Relaxed point defects in CaY2O4 (Fd-3m)

Each is one defect in a periodic cell, named by the atoms that it adds and removes. Nearby atoms may have rearranged, and its site needn't be the most stable one. Unless it was free, the lattice is the bulk crystal's, which may come from another functional.

One interstitial Cu atom (Ca8CuO32Y16, charge +3, atomic moments summing to 1.8 μB), loosely relaxed in r2SCAN:
57
Lattice="0 0 9.5997 0 -9.5997 0 9.5997 0 0" pbc="T T T"
O 7.066 -9.47 0.125
O 4.941 -7.369 0.063
O 0.053 -2.539 0.107
O 2.548 -4.581 0.191
Cu 4.25 -3.885 0.82
Ca 1.176 -8.368 1.185
Ca 6.926 -4.31 1.92
O 4.905 -9.429 2.241
O 7.013 -7.148 2.206
O 9.495 -4.653 2.228
O 2.231 -2.552 2.224
Y 4.737 -7.223 2.325
O 4.627 -4.83 2.347
Y 7.178 -9.565 2.396
Y 9.572 -2.3 2.408
O 2.47 -6.998 2.496
Y 2.128 -4.805 2.536
O 9.448 -0.074 2.517
O 7.338 -2.215 2.555
Ca 3.614 -1.227 3.544
Ca 8.442 -6.182 3.727
O 4.688 -7.034 4.581
O 2.489 -4.934 4.668
O 7.031 -4.641 4.705
O 9.465 -2.267 4.653
O 7.332 -0.072 4.655
Y 2.443 -7.255 4.783
Y 4.767 -4.789 4.79
Y 7.185 -2.338 4.813
Y 0.02 -0.02 4.814
O 2.311 -9.504 4.891
O 4.893 -2.534 4.924
O 0.206 -7.38 4.951
Ca 5.967 -8.401 5.971
Ca 1.173 -3.57 5.989
O 2.317 -7.359 7.029
O 4.944 -4.719 6.995
O 7.038 -2.568 7.044
O 0.159 -9.512 7.081
Y 7.219 -4.82 7.134
Y 2.436 -0.004 7.141
Y 0.031 -7.245 7.189
Y 4.777 -2.447 7.154
O 7.35 -7.081 7.255
O 9.495 -4.944 7.283
O 2.504 -2.286 7.346
O 4.703 -0.194 7.333
Ca 3.662 -6.087 8.297
Ca 8.328 -1.215 8.366
O 9.517 -7.039 9.442
O 7.415 -4.959 9.411
O 2.525 -0.061 9.444
Y 7.225 -7.237 9.524
Y 0.009 -4.806 9.498
O 4.541 -2.372 9.493
Y 2.183 -2.199 9.553
Y 4.813 -0.001 9.579

One interstitial Cu atom (Ca8CuO32Y16, charge -1), loosely relaxed in r2SCAN:
57
Lattice="0 0 9.5997 0 -9.5997 0 9.5997 0 0" pbc="T T T"
Y 7.273 -7.25 0.017
Y 2.271 -2.241 0.045
O 5.031 -7.422 0.091
O 2.208 -4.548 0.126
O 4.516 -2.114 0.064
O 7.109 -9.519 0.173
O 0.026 -2.493 0.181
Ca 1.197 -8.374 1.213
Ca 6.265 -3.713 1.26
O 4.923 -9.419 2.302
O 7.101 -7.307 2.288
Y 4.811 -7.146 2.315
O 0.132 -4.665 2.289
O 2.217 -2.465 2.316
Y 7.177 -9.592 2.443
Y 2.43 -4.737 2.369
O 2.537 -7.016 2.463
O 4.715 -4.881 2.51
Y 9.562 -2.408 2.464
O 9.464 -0.118 2.538
O 7.324 -2.23 2.642
Ca 8.415 -5.979 3.621
Ca 3.648 -1.213 3.593
O 4.676 -7.1 4.595
O 2.522 -4.918 4.624
Y 2.412 -7.19 4.728
Y 4.841 -4.788 4.717
O 9.469 -2.27 4.733
O 7.332 -0.107 4.718
Y 0.01 -0.001 4.797
O 2.286 -9.479 4.871
O 0.127 -7.331 4.889
O 7.118 -4.644 4.944
Y 7.18 -2.384 4.904
O 4.912 -2.524 4.998
Ca 5.97 -8.41 5.982
Ca 1.214 -3.633 6.01
O 4.92 -4.873 6.826
O 2.241 -7.37 6.963
O 0.125 -9.48 7.058
Y 2.422 -0.016 7.139
Y 0.002 -7.196 7.165
O 7.016 -2.554 7.158
O 7.313 -7.113 7.335
O 9.445 -4.934 7.302
Y 7.113 -4.831 7.295
Y 4.74 -2.556 7.327
O 4.679 -0.177 7.324
O 2.473 -2.264 7.353
Ca 3.826 -6.274 8.183
Ca 8.378 -1.194 8.393
O 9.54 -7.103 9.432
O 2.489 -0.012 9.421
O 7.498 -5.031 9.54
Cu 4.207 -4.191 9.52
Y 0.058 -4.81 9.574
Y 4.815 -0.008 9.598

One interstitial Cu atom (Ca8CuO32Y16, atomic moments summing to 0.6 μB), loosely relaxed in r2SCAN:
57
Lattice="0 0 9.5997 0 -9.5997 0 9.5997 0 0" pbc="T T T"
O 2.233 -4.607 0.031
Cu 4.151 -4.151 0.006
Y 4.813 -0.026 0.007
O 4.967 -7.428 0.089
O 0.038 -2.499 0.149
O 7.087 -9.499 0.151
Ca 1.185 -8.365 1.193
Ca 6.258 -3.701 1.334
O 2.242 -2.471 2.249
O 4.921 -9.436 2.282
O 7.081 -7.29 2.26
Y 4.801 -7.152 2.34
O 0.131 -4.656 2.257
Y 7.192 -9.571 2.425
Y 2.425 -4.737 2.365
Y 9.585 -2.391 2.442
O 2.527 -7.009 2.458
O 9.472 -0.109 2.52
O 4.718 -4.88 2.587
O 7.345 -2.221 2.612
Ca 8.401 -5.975 3.605
Ca 3.621 -1.2 3.579
O 4.649 -7.08 4.638
O 2.507 -4.913 4.615
Y 2.377 -7.195 4.719
O 9.471 -2.269 4.706
O 7.318 -0.107 4.697
Y 9.589 -9.597 4.787
Y 4.801 -4.807 4.797
O 2.266 -9.471 4.868
O 0.104 -7.325 4.88
O 7.079 -4.649 4.939
Y 7.191 -2.377 4.861
O 4.908 -2.514 4.957
Ca 5.969 -8.403 5.976
Ca 1.2 -3.621 5.998
O 2.221 -7.348 6.968
O 4.879 -4.717 7.01
Y 2.39 -9.586 7.131
O 0.107 -9.471 7.051
O 7.012 -2.532 7.121
Y 9.571 -7.194 7.152
Y 7.152 -4.804 7.238
Y 4.741 -2.429 7.21
O 7.292 -7.082 7.31
O 9.438 -4.925 7.291
O 2.473 -2.241 7.32
O 4.656 -0.139 7.316
Ca 3.675 -6.244 8.262
Ca 8.365 -1.184 8.38
O 9.499 -7.087 9.424
O 2.498 -0.042 9.423
O 7.431 -4.974 9.488
O 4.601 -2.232 9.534
Y 7.222 -7.227 9.583
Y 0.029 -4.812 9.567
Y 2.243 -2.248 9.582

One interstitial Cu atom (Ca8CuO32Y16, charge +2, atomic moments summing to 0.9 μB), loosely relaxed in r2SCAN:
57
Lattice="0 0 9.5997 0 -9.5997 0 9.5997 0 0" pbc="T T T"
O 7.054 -9.46 0.108
O 4.924 -7.359 0.055
O 0.046 -2.531 0.095
O 2.529 -4.569 0.193
Cu 4.275 -3.822 0.845
Ca 1.17 -8.37 1.178
Ca 6.895 -4.302 1.904
O 4.886 -9.432 2.226
O 7.007 -7.151 2.2
O 9.493 -4.647 2.217
O 2.21 -2.533 2.219
Y 4.718 -7.216 2.315
Y 7.153 -9.559 2.378
O 4.613 -4.85 2.358
Y 9.566 -2.297 2.395
O 2.456 -7.009 2.495
Y 2.15 -4.805 2.501
O 7.322 -2.215 2.54
O 9.428 -0.068 2.505
Ca 3.591 -1.214 3.539
Ca 8.434 -6.162 3.71
O 4.673 -7.031 4.576
O 9.445 -2.256 4.644
O 7.312 -0.067 4.639
O 2.482 -4.919 4.65
O 7.025 -4.638 4.712
Y 2.424 -7.234 4.779
Y 4.753 -4.781 4.774
Y 7.164 -2.33 4.801
Y 0.002 -0.008 4.803
O 2.289 -9.484 4.883
O 0.18 -7.366 4.941
O 4.88 -2.526 4.904
Ca 5.959 -8.388 5.959
Ca 1.166 -3.562 5.967
O 2.297 -7.332 7.027
O 4.925 -4.706 6.988
O 7.019 -2.553 7.031
Y 2.418 -9.587 7.136
O 0.13 -9.495 7.07
Y 7.199 -4.804 7.131
Y 0.021 -7.231 7.18
O 7.335 -7.066 7.248
Y 4.745 -2.429 7.151
O 9.48 -4.926 7.275
O 2.475 -2.262 7.304
O 4.686 -0.17 7.306
Ca 3.636 -6.057 8.311
Ca 8.314 -1.21 8.358
O 9.505 -7.036 9.435
O 7.41 -4.95 9.408
O 2.507 -0.058 9.434
Y 7.207 -7.231 9.514
Y 0.01 -4.799 9.493
O 4.536 -2.331 9.452
Y 2.194 -2.214 9.517
Y 4.795 -0.009 9.561

One interstitial Cu atom (Ca16CuO64Y32, charge +1), relaxed in r2SCAN:
113
Lattice="9.5997 -9.5997 0 9.5997 0 9.5997 0 -9.5997 9.5997" pbc="T T T"
O 7.069 -7.311 2.281
O 2.3 -2.529 2.278
Y 9.649 -11.976 2.433
Y 7.23 -9.57 2.433
Y 4.796 -7.205 2.409
Y 2.397 -4.801 2.41
O 4.666 -4.937 2.538
O 9.503 -9.704 2.551
Ca 8.383 -5.998 3.617
Ca 3.603 -1.191 3.6
O 9.506 -11.856 4.711
O 7.351 -9.709 4.706
O 4.65 -7.087 4.689
O 2.508 -4.952 4.687
Y 7.225 -11.978 4.839
Y 9.618 -9.584 4.821
Y 4.779 -4.819 4.807
Y 7.155 -2.402 4.821
O 11.898 -9.447 4.933
O 9.729 -7.309 4.935
O 7.047 -4.678 4.945
O 4.882 -2.537 4.959
Ca 10.812 -13.204 6.025
Ca 5.994 -8.41 5.999
O 2.211 -7.409 7.016
O 7.058 -12.135 7.088
O 9.752 -9.46 7.098
O 11.879 -7.287 7.065
O 4.886 -4.7 7.099
O 7.035 -2.533 7.085
Y 14.368 -12.007 7.198
Y 12.033 -9.532 7.177
Y 9.593 -7.186 7.205
Y 7.183 -4.8 7.22
O 9.469 -14.551 7.319
O 4.647 -9.726 7.322
O 7.313 -7.077 7.331
O 9.454 -4.919 7.333
O 12.094 -11.822 7.385
O 14.285 -9.744 7.36
Ca 3.61 -6.24 8.245
Ca 8.338 -10.764 8.371
Ca 13.207 -5.995 8.412
Ca 8.38 -1.218 8.41
O 9.466 -16.691 9.457
O 7.334 -14.541 9.47
O 4.665 -11.886 9.464
O 2.512 -9.73 9.455
O 12.123 -9.644 9.491
O 9.466 -7.069 9.475
O 7.347 -4.938 9.488
Y 9.583 -14.444 9.581
O 14.413 -11.934 9.552
Y 11.732 -11.76 9.599
Y 4.785 -9.619 9.599
Y 14.434 -9.608 9.631
Y 7.197 -7.209 9.602
Y 16.793 -7.209 9.602
Y 9.61 -4.799 9.605
Y 11.995 -2.405 9.6
O 11.908 -14.393 9.67
Cu 13.56 -13.565 9.656
O 9.617 -12.131 9.716
O 7.054 -9.475 9.732
O 4.922 -7.352 9.709
O 14.528 -7.354 9.733
O 11.876 -4.678 9.738
O 9.717 -2.526 9.75
O 16.682 -9.479 9.752
Ca 10.808 -17.994 10.796
Ca 5.983 -13.215 10.792
Ca 10.759 -8.356 10.831
Ca 15.867 -13.228 10.967
O 11.799 -12.101 11.824
O 9.717 -14.29 11.853
O 4.903 -9.457 11.871
O 14.542 -9.48 11.889
O 7.06 -7.314 11.874
O 9.712 -4.661 11.883
Y 14.384 -16.786 11.977
Y 11.972 -14.375 12.026
Y 9.511 -12.034 12.032
Y 7.17 -9.597 12.005
O 12.116 -16.64 12.123
O 14.277 -14.482 12.086
O 7.267 -11.881 12.144
O 9.445 -9.754 12.11
O 12.121 -7.072 12.119
O 17.004 -11.817 12.198
Ca 13.192 -10.822 13.176
Ca 8.404 -6.009 13.211
O 14.268 -16.653 14.253
O 12.125 -14.495 14.255
O 9.431 -11.904 14.274
O 7.294 -9.733 14.275
Y 11.995 -16.772 14.389
Y 14.409 -14.387 14.393
Y 9.571 -9.628 14.387
Y 11.972 -7.238 14.371
O 16.675 -14.259 14.51
O 14.539 -12.118 14.515
O 11.845 -9.517 14.496
O 9.701 -7.361 14.506
Ca 15.577 -17.996 15.592
Ca 10.776 -13.212 15.605
O 14.524 -14.279 16.66
O 9.69 -9.512 16.657
Y 16.792 -14.41 16.794
Y 14.385 -12.008 16.792
Y 11.963 -9.658 16.774
Y 9.561 -7.239 16.777
O 16.9 -16.682 16.923
O 12.113 -11.91 16.924
